Relaxed surfaces of Cu8AlSi2 (Immm)

Miller indices refer to the conventional cell with roughly a = 3.9 Å, b = 6.3 Å, c = 11.4 Å. A slab's termination, or an adsorbate's site, needn't be the most stable one. Unless it was free, the lattice is the bulk crystal's, which may come from another functional.

A (010) slab (3 Al, 24 Cu and 6 Si atoms), relaxed in r2SCAN:
33
Lattice="3.8179 0 0 0 11.3037 0 0 0 23.157" pbc="T T F"
Cu 1.909 5.652 7.223
Cu 0 4.282 7.405
Cu 0 7.021 7.405
Si 1.909 3.404 8.312
Si 1.909 7.899 8.312
Al 1.909 0 8.431
Cu 0 1.794 8.417
Cu 0 9.51 8.417
Cu 1.909 5.652 9.759
Cu 0 3.819 9.892
Cu 0 7.484 9.892
Cu 0 0 10.213
Cu 1.909 1.788 10.176
Cu 1.909 9.515 10.176
Si 0 2.013 11.579
Cu 1.909 3.857 11.579
Al 0 5.652 11.579
Cu 1.909 7.446 11.579
Si 0 9.29 11.579
Cu 0 0 12.944
Cu 1.909 1.788 12.981
Cu 1.909 9.515 12.981
Cu 0 3.819 13.265
Cu 0 7.484 13.265
Cu 1.909 5.652 13.398
Al 1.909 0 14.726
Cu 0 1.794 14.741
Cu 0 9.51 14.741
Si 1.909 3.404 14.845
Si 1.909 7.899 14.845
Cu 0 4.282 15.752
Cu 0 7.021 15.752
Cu 1.909 5.652 15.934

A (010) slab with CH3 added as an adsorbate (6 Al, 1 C, 48 Cu, 3 H and 12 Si atoms), relaxed in r2SCAN with the first 38 atoms held:
70
Lattice="7.6358 0 0 0 11.3037 0 0 0 23.157" pbc="T T F"
Cu 1.909 5.652 5.973
Cu 5.727 5.652 5.973
Cu 0 4.282 6.155
Cu 3.818 4.282 6.155
Cu 0 7.021 6.155
Cu 3.818 7.021 6.155
Si 1.909 3.404 7.062
Si 5.727 3.404 7.062
Si 1.909 7.899 7.062
Si 5.727 7.899 7.062
Al 1.909 0 7.181
Al 5.727 0 7.181
Cu 0 1.794 7.167
Cu 3.818 1.794 7.167
Cu 0 9.51 7.167
Cu 3.818 9.51 7.167
Cu 1.909 5.652 8.509
Cu 5.727 5.652 8.509
Cu 0 3.819 8.642
Cu 3.818 3.819 8.642
Cu 0 7.484 8.642
Cu 3.818 7.484 8.642
Cu 1.909 1.788 8.926
Cu 5.727 1.788 8.926
Cu 1.909 9.515 8.926
Cu 5.727 9.515 8.926
Cu 0 0 8.963
Cu 3.818 0 8.963
Si 0 2.013 10.329
Si 3.818 2.013 10.329
Cu 1.909 3.857 10.329
Cu 5.727 3.857 10.329
Al 0 5.652 10.329
Al 3.818 5.652 10.329
Cu 1.909 7.446 10.329
Cu 5.727 7.446 10.329
Si 0 9.29 10.329
Si 3.818 9.29 10.329
Cu 5.726 1.754 11.678
Cu 5.726 9.548 11.675
Cu 0.036 0.001 11.779
Cu 3.783 0.001 11.778
Cu 1.909 1.758 11.793
Cu 1.909 9.547 11.789
Cu 0.006 3.857 11.992
Cu 3.813 3.859 11.993
Cu 0.005 7.448 11.992
Cu 3.813 7.446 11.994
Cu 5.729 5.653 12.147
Cu 1.908 5.652 12.151
Cu 3.888 1.873 13.43
Cu 7.564 1.874 13.43
Cu 3.885 9.435 13.43
Cu 7.566 9.435 13.43
Al 5.727 11.299 13.472
Si 1.91 3.436 13.558
Si 5.727 3.464 13.555
Si 5.727 7.845 13.554
Si 1.91 7.873 13.558
Al 1.912 11.302 13.684
Cu 0.004 4.298 14.495
Cu 3.814 4.293 14.502
Cu 0.004 7.011 14.496
Cu 3.814 7.017 14.502
Cu 1.911 5.654 14.707
Cu 5.725 5.655 14.72
C 1.882 0.042 15.667
H 1.086 0.694 16.034
H 2.828 0.405 16.074
H 1.705 10.346 16.071

A (010) slab with CH3 added as an adsorbate (6 Al, 1 C, 48 Cu, 3 H and 12 Si atoms), relaxed in r2SCAN with the first 38 atoms held:
70
Lattice="7.6358 0 0 0 11.3037 0 0 0 23.157" pbc="T T F"
Cu 1.909 5.652 5.973
Cu 5.727 5.652 5.973
Cu 0 4.282 6.155
Cu 3.818 4.282 6.155
Cu 0 7.021 6.155
Cu 3.818 7.021 6.155
Si 1.909 3.404 7.062
Si 5.727 3.404 7.062
Si 1.909 7.899 7.062
Si 5.727 7.899 7.062
Al 1.909 0 7.181
Al 5.727 0 7.181
Cu 0 1.794 7.167
Cu 3.818 1.794 7.167
Cu 0 9.51 7.167
Cu 3.818 9.51 7.167
Cu 1.909 5.652 8.509
Cu 5.727 5.652 8.509
Cu 0 3.819 8.642
Cu 3.818 3.819 8.642
Cu 0 7.484 8.642
Cu 3.818 7.484 8.642
Cu 1.909 1.788 8.926
Cu 5.727 1.788 8.926
Cu 1.909 9.515 8.926
Cu 5.727 9.515 8.926
Cu 0 0 8.963
Cu 3.818 0 8.963
Si 0 2.013 10.329
Si 3.818 2.013 10.329
Cu 1.909 3.857 10.329
Cu 5.727 3.857 10.329
Al 0 5.652 10.329
Al 3.818 5.652 10.329
Cu 1.909 7.446 10.329
Cu 5.727 7.446 10.329
Si 0 9.29 10.329
Si 3.818 9.29 10.329
Cu 3.815 0 11.694
Cu 7.624 0 11.697
Cu 1.899 1.789 11.731
Cu 5.731 1.8 11.735
Cu 1.899 9.513 11.731
Cu 5.731 9.505 11.736
Cu 3.83 3.798 11.993
Cu 3.827 7.505 11.992
Cu 7.618 3.846 12.072
Cu 5.72 5.653 12.101
Cu 7.622 7.457 12.071
Cu 1.941 5.651 12.186
Al 5.707 0.002 13.471
Cu 3.794 1.795 13.493
Cu 7.629 1.772 13.517
Cu 3.798 9.508 13.492
Cu 7.626 9.53 13.517
Al 1.905 11.301 13.473
Si 1.886 3.401 13.567
Si 5.697 3.355 13.623
Si 1.886 7.906 13.573
Si 5.698 7.94 13.614
Cu 3.771 4.31 14.447
Cu 3.772 6.988 14.443
Cu 5.693 5.649 14.536
Cu 7.595 4.192 14.618
Cu 7.594 7.108 14.617
Cu 1.824 5.651 14.737
C 0.342 5.653 16.291
H 7.423 4.788 16.683
H 7.422 6.518 16.682
H 1.311 5.655 16.812
